Relaxed surfaces of Fe3Al2B2 (Cmmm)

Miller indices refer to the conventional cell with roughly a = 2.9 Å, b = 16.6 Å, c = 2.9 Å. A slab's termination, or an adsorbate's site, needn't be the most stable one. Unless it was free, the lattice is the bulk crystal's, which may come from another functional.

A (111) slab (24 Al, 24 B and 36 Fe atoms), relaxed in r2SCAN:
84
Lattice="8.0878 0 0 1.0332 8.6254 0 0 0 25.0654" pbc="T T F"
B 0.99 4.655 7.084
B 5.034 4.655 7.084
Al 0.859 6.831 7.2
Al 4.903 6.831 7.2
Fe 2.938 5.261 7.264
Fe 6.982 5.261 7.264
Al 3.856 1.292 7.594
Al 7.899 1.292 7.594
Fe 2.799 8.347 7.614
Fe 6.843 8.347 7.614
B 3.943 3.519 7.738
B 7.987 3.519 7.738
Fe 1.9 2.93 7.909
Fe 5.944 2.93 7.909
B 2.973 4.355 9.045
B 7.017 4.355 9.045
Fe 0.931 5.016 9.209
Fe 4.975 5.016 9.209
Al 2.992 6.643 9.403
Al 7.036 6.643 9.403
Fe 1.02 8.171 9.421
Fe 5.064 8.171 9.421
Al 1.953 1.032 9.715
Al 5.997 1.032 9.715
Fe 3.949 2.67 9.89
Fe 7.993 2.67 9.89
B 1.929 3.296 9.956
B 5.973 3.296 9.956
B 0.909 4.152 11.094
B 4.953 4.152 11.094
Fe 2.927 4.778 11.173
Fe 6.971 4.778 11.173
Al 0.915 6.462 11.355
Al 4.959 6.462 11.355
Fe 2.931 7.926 11.526
Fe 6.975 7.926 11.526
Al 3.916 0.751 11.696
Al 7.96 0.751 11.696
Fe 1.886 2.426 11.898
Fe 5.929 2.426 11.898
B 3.908 3.05 11.968
B 7.952 3.05 11.968
B 2.88 3.918 13.098
B 6.923 3.918 13.098
Fe 0.858 4.541 13.167
Fe 4.902 4.541 13.167
Al 2.872 6.216 13.37
Al 6.916 6.216 13.37
Fe 4.89 7.667 13.54
Fe 8.934 7.667 13.54
Al 1.829 0.506 13.71
Al 5.873 0.506 13.71
Fe 3.861 2.189 13.892
Fe 7.905 2.189 13.892
B 1.835 2.816 13.972
B 5.879 2.816 13.972
B 0.815 3.671 15.109
B 4.859 3.671 15.109
Fe 2.839 4.297 15.175
Fe 6.883 4.297 15.175
Al 0.791 5.935 15.35
Al 4.835 5.935 15.35
Fe 2.757 7.422 15.645
Fe 6.801 7.422 15.645
Al 3.796 0.324 15.662
Al 7.84 0.324 15.662
Fe 1.813 1.952 15.856
Fe 5.856 1.952 15.856
B 3.815 2.612 16.02
B 7.859 2.612 16.02
Fe 0.844 4.038 17.157
Fe 4.888 4.038 17.157
B 2.845 3.448 17.328
B 6.888 3.448 17.328
Al 2.932 5.675 17.472
Al 6.976 5.675 17.472
Fe 0.978 7.246 17.451
Fe 5.022 7.246 17.451
Fe 3.85 1.706 17.801
Fe 7.894 1.706 17.801
Al 1.885 0.136 17.866
Al 5.928 0.136 17.866
B 1.754 2.312 17.981
B 5.798 2.312 17.981

A (101) slab (44 Al, 44 B and 66 Fe atoms), relaxed in r2SCAN:
154
Lattice="8.0878 0 0 0 17.132 0 0 0 24.2473" pbc="T T F"
Al 3.871 1.559 6.938
Al 7.915 1.559 6.938
Al 3.871 15.573 6.938
Al 7.915 15.573 6.938
B 3.998 3.74 7.075
B 8.042 3.74 7.075
B 3.998 13.392 7.075
B 8.042 13.392 7.075
Fe 1.769 0 7.198
Fe 5.813 0 7.198
Fe 1.9 3.118 7.186
Fe 5.944 3.118 7.187
Fe 1.9 14.014 7.186
Fe 5.944 14.014 7.187
B 2.908 4.79 7.863
B 6.952 4.79 7.863
B 2.908 12.342 7.863
B 6.952 12.342 7.863
Al 2.811 7.013 7.971
Al 6.855 7.013 7.971
Al 2.811 10.119 7.971
Al 6.855 10.119 7.971
Fe 0.866 5.364 8.093
Fe 4.909 5.364 8.093
Fe 0.866 11.768 8.093
Fe 4.909 11.769 8.093
Fe 0.716 8.566 8.161
Fe 4.76 8.566 8.161
Fe 4.032 0 8.997
Fe 8.076 0 8.997
Fe 3.939 3.151 9.148
Fe 7.983 3.151 9.148
B 1.936 3.822 9.068
B 5.98 3.822 9.068
B 1.936 13.31 9.068
B 5.98 13.31 9.068
Fe 3.939 13.981 9.148
Fe 7.983 13.981 9.148
Al 1.959 1.51 9.164
Al 6.002 1.51 9.164
Al 1.959 15.623 9.164
Al 6.002 15.623 9.164
Fe 3.001 8.566 9.977
Fe 7.045 8.566 9.977
B 0.892 4.777 10.091
B 4.936 4.777 10.09
Fe 2.914 5.408 10.098
Fe 6.958 5.408 10.098
Al 0.917 7.056 10.119
Al 4.961 7.056 10.119
Al 0.917 10.076 10.119
Al 4.961 10.076 10.119
Fe 2.914 11.724 10.098
Fe 6.958 11.724 10.098
B 0.892 12.355 10.091
B 4.936 12.355 10.09
Fe 1.889 0 11.125
Fe 5.933 0 11.125
Al 3.918 1.476 11.116
Al 7.962 1.476 11.116
Fe 1.888 3.169 11.124
Fe 5.932 3.169 11.124
B 3.915 3.799 11.122
B 7.959 3.799 11.121
B 3.915 13.333 11.122
B 7.959 13.333 11.121
Fe 1.888 13.963 11.124
Fe 5.932 13.963 11.124
Al 3.918 15.656 11.116
Al 7.962 15.656 11.116
B 2.877 4.797 12.124
B 6.921 4.797 12.124
Fe 0.855 5.418 12.124
Fe 4.899 5.418 12.124
Al 2.877 7.117 12.124
Al 6.921 7.117 12.124
Fe 0.855 8.566 12.124
Fe 4.899 8.566 12.124
Al 2.877 10.015 12.124
Al 6.921 10.015 12.124
Fe 0.855 11.714 12.124
Fe 4.899 11.715 12.124
B 2.877 12.335 12.124
B 6.921 12.335 12.124
Fe 3.866 0 13.122
Fe 7.91 0 13.122
Al 1.837 1.476 13.131
Al 5.881 1.476 13.131
Fe 3.867 3.169 13.123
Fe 7.911 3.169 13.123
B 1.84 3.799 13.126
B 5.884 3.799 13.126
B 1.84 13.333 13.126
B 5.884 13.333 13.126
Fe 3.867 13.963 13.123
Fe 7.911 13.963 13.123
Al 1.837 15.656 13.131
Al 5.881 15.656 13.131
Fe 2.84 5.408 14.149
Fe 6.884 5.408 14.149
Al 0.794 7.056 14.129
Al 4.838 7.056 14.129
Al 0.794 10.076 14.129
Al 4.838 10.076 14.129
Fe 2.84 11.724 14.149
Fe 6.884 11.724 14.149
B 0.819 4.777 14.157
B 4.862 4.777 14.157
B 0.819 12.355 14.157
B 4.862 12.355 14.157
Fe 2.754 8.566 14.27
Fe 6.798 8.566 14.27
Al 3.796 1.51 15.084
Al 7.84 1.51 15.084
Fe 1.816 3.151 15.099
Fe 5.86 3.151 15.099
Fe 1.816 13.981 15.099
Fe 5.86 13.981 15.099
Al 3.796 15.623 15.084
Al 7.84 15.623 15.084
B 3.819 3.822 15.179
B 7.863 3.822 15.179
B 3.819 13.31 15.179
B 7.863 13.31 15.179
Fe 1.723 0 15.25
Fe 5.767 0 15.25
Fe 0.995 8.566 16.086
Fe 5.039 8.566 16.086
Fe 0.845 5.364 16.154
Fe 4.889 5.364 16.154
Fe 0.845 11.768 16.154
Fe 4.889 11.769 16.154
Al 2.944 7.013 16.276
Al 6.988 7.013 16.276
Al 2.944 10.119 16.276
Al 6.988 10.119 16.276
B 2.846 4.79 16.384
B 6.89 4.79 16.384
B 2.846 12.342 16.384
B 6.89 12.342 16.384
Fe 3.986 0 17.049
Fe 8.03 0 17.049
Fe 3.854 3.118 17.061
Fe 7.898 3.118 17.061
Fe 3.854 14.014 17.061
Fe 7.898 14.014 17.061
B 1.756 3.74 17.172
B 5.8 3.74 17.172
B 1.756 13.392 17.172
B 5.8 13.392 17.172
Al 1.884 1.559 17.309
Al 5.928 1.559 17.309
Al 1.884 15.573 17.309
Al 5.928 15.573 17.309
